Relaxed surfaces of TlTi2Te2O (P4/mmm)

Miller indices refer to the conventional cell with roughly a = 4.1 Å, c = 8.4 Å. A slab's termination, or an adsorbate's site, needn't be the most stable one. Unless it was free, the lattice is the bulk crystal's, which may come from another functional.

A (103) slab (20 O, 40 Te, 40 Ti and 20 Tl atoms), relaxed in r2SCAN with the first 48 atoms held:
120
Lattice="15.5306 0 0 -4.6315 15.7919 0 0 0 27.9079" pbc="T T F"
Ti 12.849 1.561 11.967
Tl 4.518 3.513 11.963
Ti 11.717 5.466 11.958
Tl 3.36 7.461 11.963
Ti 10.534 9.457 11.967
Tl 2.202 11.409 11.963
Ti 9.401 13.362 11.958
Tl 1.044 15.357 11.963
Te 7.913 2.321 12.61
Te 6.744 6.265 12.592
Te 5.597 10.217 12.61
Te 4.428 14.161 12.592
O 11.216 1.101 13.116
Ti 10.659 3.073 13.102
O 10.058 5.049 13.116
Ti 9.458 7.025 13.129
O 8.9 8.997 13.116
Ti 8.343 10.969 13.102
O 7.742 12.945 13.116
Ti 7.142 14.921 13.129
Te 13.373 3.833 13.639
Te 12.203 7.778 13.622
Te 11.057 11.729 13.639
Te 9.888 15.673 13.622
Ti 9.583 0.641 14.265
Tl 1.226 2.637 14.269
Ti 8.399 4.633 14.273
Tl 0.068 6.585 14.269
Ti 7.267 8.537 14.265
Tl -1.09 10.533 14.269
Ti 6.083 12.529 14.273
Tl -2.248 14.481 14.269
Te 4.609 1.441 14.898
Te 3.462 5.392 14.916
Te 2.293 9.337 14.898
Te 1.147 13.288 14.916
O 7.924 0.225 15.422
Ti 7.323 2.201 15.436
O 6.766 4.173 15.422
Ti 6.208 6.145 15.408
O 5.608 8.121 15.422
Ti 5.007 10.097 15.436
O 4.45 12.069 15.422
Ti 3.893 14.041 15.408
Te 10.069 2.953 15.928
Te 8.922 6.904 15.945
Te 7.753 10.849 15.928
Te 6.607 14.8 15.945
Tl 12.055 5.541 7.612
Tl 9.74 13.437 7.612
Tl 13.23 1.586 7.664
Tl 10.914 9.482 7.664
Te 0.617 0.286 8.025
Te -0.545 4.267 8.028
Te -1.699 8.182 8.025
Te -2.861 12.163 8.028
Ti 0.633 2.446 9.856
Ti -0.536 6.375 9.881
Ti -1.683 10.342 9.856
Ti -2.852 14.271 9.881
Tl 9.313 0.555 10.107
Tl 8.175 4.49 10.119
Tl 6.998 8.451 10.107
Tl 5.859 12.386 10.119
Te 11.274 3.232 10.204
Te 10.118 7.178 10.243
Te 8.958 11.128 10.204
Te 7.803 15.074 10.243
Ti 15.183 0.069 10.835
O 14.514 2.003 10.826
Ti 14.025 3.996 10.836
O 13.376 5.957 10.822
Ti 12.868 7.965 10.835
O 12.198 9.899 10.826
Ti 11.709 11.892 10.836
O 11.06 13.853 10.822
Te 2.441 0.828 11.322
Te 1.272 4.784 11.328
Te 0.125 8.724 11.322
Te -1.043 12.679 11.328
Tl 13.312 1.726 16.345
Tl 12.139 5.662 16.329
Tl 10.996 9.622 16.345
Tl 9.824 13.558 16.329
Ti 5.164 3.736 16.602
Ti 3.986 7.709 16.608
Ti 2.848 11.632 16.602
Ti 1.671 15.605 16.608
Te 1.27 0.568 17.272
Te 0.1 4.51 17.255
Te -1.046 8.464 17.272
Te -2.216 12.406 17.255
Ti 4.094 1.34 17.733
O 3.466 3.3 17.651
O 2.31 7.25 17.651
Ti 1.779 9.236 17.733
O 1.15 11.196 17.651
O -0.006 15.146 17.651
Ti 2.909 5.277 17.751
Ti 0.593 13.173 17.751
Te 6.773 2.077 18.228
Te 5.616 6.023 18.203
Te 4.457 9.973 18.228
Te 3.3 13.919 18.203
Ti 1.877 2.91 18.893
Ti 0.749 6.825 18.883
Ti -0.438 10.806 18.893
Ti -1.567 14.721 18.883
Ti 0.944 0.569 20.018
O 0.282 2.422 20.044
Ti -0.188 4.543 19.999
O -0.88 6.431 20.038
Ti -1.372 8.465 20.018
O -2.034 10.318 20.044
Ti -2.503 12.439 19.999
O -3.195 14.327 20.038
Te 3.541 1.24 20.525
Te 2.407 5.189 20.542
Te 1.226 9.136 20.525
Te 0.091 13.085 20.542

A (100) slab (12 O, 24 Te, 24 Ti and 12 Tl atoms), relaxed in r2SCAN with the first 24 atoms held:
72
Lattice="8.3556 0 0 0 16.4571 0 0 0 25.0152" pbc="T T F"
Ti 0 0.222 11.512
O 0 2.271 11.488
Tl 4.178 2.271 11.488
Ti 0 4.32 11.463
O 0 6.385 11.488
Tl 4.178 6.385 11.488
Ti 0 8.45 11.512
O 0 10.499 11.488
Tl 4.178 10.499 11.488
Ti 0 12.549 11.463
O 0 14.614 11.488
Tl 4.178 14.614 11.488
Te 2.025 0.256 13.544
Te 6.331 0.256 13.544
Ti 0 2.289 13.537
Te 2.004 4.371 13.544
Te 6.352 4.371 13.544
Te 2.025 8.485 13.544
Te 6.331 8.485 13.544
Ti 0 10.518 13.537
Te 2.004 12.599 13.544
Te 6.352 12.599 13.544
Ti 0 6.452 13.552
Ti 0 14.681 13.552
O 0 2.23 7.38
O 0 6.291 7.392
O 0 10.458 7.38
O 0 14.519 7.392
Ti 0 0.094 7.52
Ti 0 4.209 7.548
Ti 0 8.323 7.52
Ti 0 12.438 7.548
Tl 4.178 2.144 7.671
Tl 4.178 6.33 7.686
Tl 4.178 10.372 7.671
Tl 4.178 14.559 7.686
Te 2.035 0.171 9.386
Te 6.321 0.171 9.386
Ti 0 2.23 9.423
Te 2.061 4.28 9.375
Te 6.295 4.28 9.375
Ti 0 6.333 9.426
Te 2.035 8.4 9.386
Te 6.321 8.4 9.386
Ti 0 10.459 9.423
Te 2.061 12.509 9.375
Te 6.295 12.509 9.375
Ti 0 14.561 9.426
Ti 0 0.279 15.601
O 0 2.332 15.573
Ti 0 4.402 15.609
O 0 6.458 15.579
Ti 0 8.508 15.601
O 0 10.56 15.573
Ti 0 12.63 15.609
O 0 14.686 15.579
Tl 4.178 2.39 16.168
Tl 4.178 6.379 16.158
Tl 4.178 10.619 16.168
Tl 4.178 14.607 16.158
Ti 0 2.29 17.475
Ti 0 6.493 17.472
Ti 0 10.518 17.475
Ti 0 14.722 17.472
Te 1.913 0.264 17.78
Te 6.443 0.264 17.78
Te 1.86 4.398 17.811
Te 6.496 4.398 17.811
Te 1.913 8.493 17.78
Te 6.443 8.493 17.78
Te 1.86 12.626 17.811
Te 6.496 12.626 17.811

A (312) slab (20 O, 40 Te, 40 Ti and 20 Tl atoms), relaxed in r2SCAN with the first 48 atoms held:
120
Lattice="13.0913 0 0 -2.5323 17.493 0 0 0 26.4573" pbc="T T F"
O 0.107 1.911 11.055
Tl 9.293 6.284 11.055
O 5.387 10.657 11.055
Tl 1.481 15.03 11.055
Ti 4.726 2.102 11.672
Ti 11.261 2.108 11.692
Te 2.747 4.207 11.698
Te -1.159 8.723 11.653
Ti 10.005 10.848 11.672
Ti 3.449 10.854 11.692
Te 8.027 12.954 11.698
Te 4.121 17.469 11.653
O 9.293 2.293 12.29
Tl 5.387 6.666 12.29
O 1.481 11.039 12.29
Tl 10.667 15.413 12.29
Te 2.747 0.379 12.882
Ti 0.769 2.484 12.908
Ti 7.325 2.478 12.888
Te 11.933 4.609 12.926
Te 8.027 9.125 12.882
Ti -0.487 11.224 12.888
Ti 6.048 11.231 12.908
Te 4.121 13.356 12.926
O 5.387 2.675 13.525
Tl 1.481 7.048 13.525
O 10.667 11.421 13.525
Tl 6.761 15.795 13.525
Te 11.933 0.741 14.123
Ti 10.005 2.866 14.142
Te 4.121 9.487 14.123
Ti 2.193 11.612 14.142
Ti 3.449 2.872 14.162
Te 8.027 4.971 14.167
Ti 8.729 11.619 14.162
Te 0.215 13.718 14.167
O 1.481 3.057 14.76
Tl 10.667 7.43 14.76
O 6.761 11.804 14.76
Tl 2.855 16.177 14.76
Te 8.027 1.143 15.352
Ti 6.048 3.248 15.378
Ti 12.604 3.242 15.358
Te 4.121 5.373 15.396
Te 0.215 9.889 15.352
Ti 4.792 11.989 15.358
Ti 11.328 11.995 15.378
Te 9.4 14.12 15.396
Te 10.522 8.642 6.876
Te 2.71 17.388 6.876
Tl 8.684 6.075 7.261
Tl 0.872 14.822 7.261
O 11.632 0.828 7.661
O 3.821 9.574 7.661
Te 1.495 3.083 7.918
Te 6.775 11.829 7.918
Ti 3.222 0.988 8.233
Ti 8.501 9.734 8.233
Ti 9.881 1.045 8.253
Ti 2.069 9.792 8.253
O 8.007 1.138 8.621
O 0.195 9.885 8.621
Tl 3.997 5.197 8.756
Tl 9.276 13.944 8.756
Ti 12.677 1.332 9.078
Ti 4.865 10.079 9.078
Ti 6.147 1.214 9.194
Te 6.73 7.899 9.194
Ti 11.426 9.961 9.194
Te -1.082 16.646 9.194
Te 10.544 3.517 9.259
Te 2.732 12.264 9.259
O 4.084 1.518 9.793
Tl 0.169 5.601 9.814
O 9.364 10.264 9.793
Tl 5.449 14.348 9.814
Te 6.663 3.784 10.38
Te -1.149 12.53 10.38
Ti 2.063 1.737 10.517
Ti 8.616 1.715 10.512
Te 2.739 8.297 10.486
Ti 0.804 10.461 10.512
Ti 7.343 10.483 10.517
Te 8.019 17.044 10.486
O 10.66 3.411 15.973
O 2.848 12.158 15.973
Ti 8.708 3.629 16.526
Ti 0.896 12.375 16.526
Te 4.146 1.524 16.644
Ti 2.204 3.61 16.559
Te 9.426 10.27 16.644
Ti 7.484 12.356 16.559
Tl 6.689 7.587 16.745
Tl -1.123 16.333 16.745
Te 0.162 5.722 16.865
Te 5.442 14.469 16.866
Tl 2.842 8.568 17.237
Tl 8.122 17.315 17.237
O 6.759 3.805 17.265
O -1.053 12.552 17.265
Ti 11.194 3.946 17.799
Ti 4.767 4.154 17.8
Ti 3.382 12.693 17.799
Ti 10.047 12.901 17.8
Te 0.144 1.952 17.943
Te 9.525 6.184 17.886
Te 5.424 10.698 17.943
Te 1.713 14.931 17.886
Tl 6.737 0.233 18.308
Tl -1.075 8.979 18.308
O 2.924 4.08 18.423
O 8.204 12.826 18.423
Ti 7.681 4.476 18.785
Ti -0.131 13.223 18.785
Ti 1.16 4.261 18.941
Ti 6.44 13.008 18.941
Te 9.315 2.366 19.235
Te 1.504 11.112 19.235
Te 5.654 5.875 19.758
Te 10.934 14.621 19.758

A (112) slab (12 O, 24 Te, 24 Ti and 12 Tl atoms, net moment 0.2 μB), relaxed in r2SCAN with the first 28 atoms held:
72
Lattice="10.1473 0 0 0 11.7572 0 0 0 28.9232" pbc="T T F"
Tl 8.687 0 12.091
O 3.613 2.939 12.091
Tl 8.687 5.879 12.091
O 3.613 8.818 12.091
Te 5.263 0 13.228
Te 5.263 5.879 13.228
Ti 2.79 1.492 13.286
Te 0.313 2.939 13.313
Ti 2.79 4.386 13.286
Ti 2.79 7.371 13.286
Te 0.313 8.818 13.313
Ti 2.79 10.265 13.286
O 1.98 0 14.462
Tl 7.053 2.939 14.462
O 1.98 5.879 14.462
Tl 7.053 8.818 14.462
Ti 1.17 1.492 15.637
Te 3.647 2.939 15.61
Ti 1.17 4.386 15.637
Ti 1.17 7.371 15.637
Te 3.647 8.818 15.61
Ti 1.17 10.265 15.637
Te 8.844 0 15.695
Te 8.844 5.879 15.695
Tl 5.42 0 16.832
O 0.346 2.939 16.832
Tl 5.42 5.879 16.832
O 0.346 8.818 16.832
Te 7.48 11.611 7.038
Te 8.173 5.183 7.571
O 6.823 8.406 8.014
Tl 0.974 10.652 8.015
Te 3.756 2.892 8.409
Tl 9.377 2.339 8.627
Te 3.558 8.819 8.553
Ti 6.031 1.294 8.696
Ti 6.032 9.958 8.698
Ti 6.045 4.26 8.827
Ti 6.958 7.053 9.149
Tl 9.807 7.951 9.331
O 5.261 11.648 9.743
O 5.472 5.869 9.809
Ti 4.496 7.419 10.847
Ti 4.397 1.439 10.91
Te 6.959 2.816 10.92
Ti 4.396 4.431 10.943
Te 2.021 5.922 10.923
Ti 4.338 10.261 10.884
Te 1.929 0.032 10.969
Te 6.912 8.955 11.161
Te 7.195 3.077 17.762
Te 1.939 0.043 18
Ti 9.769 4.383 18.039
Te 2.031 5.91 17.955
Ti 9.71 7.318 18.013
Te 7.147 8.695 18.004
Ti 9.711 10.309 17.98
Ti 9.611 1.541 18.076
O 8.635 11.747 19.114
O 8.846 5.769 19.18
Tl 4.3 2.073 19.593
Ti 7.149 1.174 19.774
Ti 8.062 10.139 20.096
Ti 8.075 4.079 20.225
Ti 8.076 7.172 20.228
Tl 4.73 8.218 20.296
Te 0.402 2.941 20.37
Te 0.203 8.77 20.514
O 7.283 2.527 20.909
Tl 2.985 4.773 20.908
Te 5.934 11.062 21.352
Te 6.627 5.732 21.885

A (112) slab (12 O, 24 Te, 24 Ti and 12 Tl atoms), relaxed in r2SCAN with the first 24 atoms held:
72
Lattice="10.1473 0 0 0 11.7572 0 0 0 27.7862" pbc="T T F"
Tl 8.687 0 12.091
O 3.613 2.939 12.091
Tl 8.687 5.879 12.091
O 3.613 8.818 12.091
Te 5.263 0 13.228
Te 5.263 5.879 13.228
Ti 2.79 1.492 13.286
Te 0.313 2.939 13.313
Ti 2.79 4.386 13.286
Ti 2.79 7.371 13.286
Te 0.313 8.818 13.313
Ti 2.79 10.265 13.286
O 1.98 0 14.462
Tl 7.053 2.939 14.462
O 1.98 5.879 14.462
Tl 7.053 8.818 14.462
Ti 1.17 1.492 15.637
Te 3.647 2.939 15.61
Ti 1.17 4.386 15.637
Ti 1.17 7.371 15.637
Te 3.647 8.818 15.61
Ti 1.17 10.265 15.637
Te 8.844 0 15.695
Te 8.844 5.879 15.695
Tl 2.039 0 7.731
O 6.691 2.939 7.683
Tl 2.039 5.879 7.731
O 6.691 8.818 7.683
Te 8.626 0 8.53
Te 3.596 2.939 8.54
Te 8.626 5.879 8.53
Te 3.596 8.818 8.54
Ti 6.27 1.507 8.737
Ti 6.27 4.371 8.737
Ti 6.27 7.386 8.737
Ti 6.27 10.25 8.737
Tl 10.109 2.939 9.597
Tl 10.108 8.818 9.597
O 5.259 0 9.682
O 5.259 5.879 9.682
Ti 4.41 1.479 10.894
Ti 4.41 4.399 10.894
Ti 4.41 7.358 10.894
Ti 4.41 10.278 10.894
Te 1.951 0 10.976
Te 6.892 2.939 11.037
Te 1.951 5.879 10.976
Te 6.892 8.818 11.037
Tl 5.141 0 16.831
O 0.329 2.939 16.803
Tl 5.141 5.879 16.831
O 0.329 8.818 16.803
Te 1.968 0 17.986
Ti 9.71 1.486 17.983
Ti 9.71 4.393 17.983
Te 1.968 5.879 17.986
Ti 9.71 7.364 17.983
Ti 9.71 10.271 17.983
Te 7.098 2.939 18.127
Te 7.098 8.818 18.127
O 8.819 0 19.14
O 8.819 5.879 19.14
Ti 8.145 1.49 20.231
Ti 8.145 4.389 20.231
Ti 8.145 7.368 20.231
Ti 8.145 10.267 20.231
Te 0.292 2.939 20.449
Te 0.292 8.818 20.449
Tl 5.374 2.939 21.588
Tl 5.374 8.818 21.588
Te 6.965 0 22.131
Te 6.965 5.879 22.131

A (111) slab (16 O, 32 Te, 32 Ti and 16 Tl atoms), relaxed in r2SCAN with the first 40 atoms held:
96
Lattice="11.7572 0 0 0 17.6753 0 0 0 24.9346" pbc="T T F"
Te 2.939 0.899 10.731
Te 8.818 0.899 10.731
Te 0 9.756 10.725
Te 5.879 9.756 10.725
Ti 1.492 3.278 11.422
Ti 4.386 3.278 11.422
Ti 7.371 3.278 11.422
Ti 10.265 3.278 11.422
Tl 2.939 7.701 11.433
Tl 8.818 7.701 11.433
Ti 1.492 12.124 11.444
Ti 4.386 12.124 11.444
Ti 7.371 12.124 11.444
Ti 10.265 12.124 11.444
Tl 0 16.539 11.433
Tl 5.879 16.539 11.433
Te 0 5.646 12.141
Te 5.879 5.646 12.141
Te 2.939 14.503 12.134
Te 8.818 14.503 12.134
O 2.939 3.751 12.794
O 8.818 3.751 12.794
O 0 12.589 12.794
O 5.879 12.589 12.794
Te 0 1.857 13.446
Te 5.879 1.857 13.446
Te 2.939 10.674 13.453
Te 8.818 10.674 13.453
Ti 1.492 13.054 14.143
Ti 4.386 13.054 14.143
Ti 7.371 13.054 14.143
Ti 10.265 13.054 14.143
Ti 1.492 4.224 14.166
Ti 4.386 4.224 14.166
Ti 7.371 4.224 14.166
Ti 10.265 4.224 14.166
Tl 0 8.639 14.155
Tl 5.879 8.639 14.155
Tl 2.939 17.476 14.155
Tl 8.818 17.476 14.155
Te 0 0.209 7.725
Te 5.879 0.209 7.725
O 2.939 2.154 7.671
O 8.818 2.154 7.672
O 0 11.023 7.655
O 5.879 11.023 7.655
Te 2.939 8.821 8.079
Te 8.818 8.821 8.079
Tl 2.939 16.124 8.335
Tl 8.818 16.123 8.335
Tl 0 7.15 8.468
Tl 5.879 7.15 8.468
Ti 1.469 11.096 8.748
Ti 4.409 11.096 8.748
Ti 7.348 11.096 8.748
Ti 10.288 11.096 8.748
Ti 1.507 2.236 8.791
Ti 4.372 2.236 8.791
Ti 7.386 2.236 8.791
Ti 10.25 2.236 8.791
Te 2.939 4.778 9.47
Te 8.818 4.778 9.47
Te 0 13.63 9.478
Te 5.879 13.63 9.478
O 0 2.829 10.056
O 5.879 2.829 10.056
O 2.939 11.693 10.078
O 8.818 11.693 10.078
Te 2.939 6.622 15.046
Te 8.818 6.622 15.046
Te 0 15.488 14.969
Te 5.879 15.488 14.969
O 0 4.699 15.528
O 5.879 4.699 15.528
O 2.939 13.522 15.516
O 8.818 13.522 15.516
Te 2.939 2.747 16.293
Te 8.818 2.747 16.293
Te 0 11.677 16.309
Te 5.879 11.677 16.309
Ti 1.465 13.959 16.75
Ti 4.413 13.959 16.75
Ti 7.344 13.959 16.75
Ti 10.292 13.959 16.75
Ti 1.49 5.01 16.787
Ti 4.389 5.01 16.787
Ti 7.369 5.01 16.787
Ti 10.267 5.01 16.787
Tl 0 16.492 18.438
Tl 5.879 16.492 18.438
Te 2.939 14.76 18.848
Te 8.818 14.76 18.848
Tl 2.939 7.206 18.912
Tl 8.818 7.206 18.912
Te 0 5.535 18.962
Te 5.879 5.535 18.962
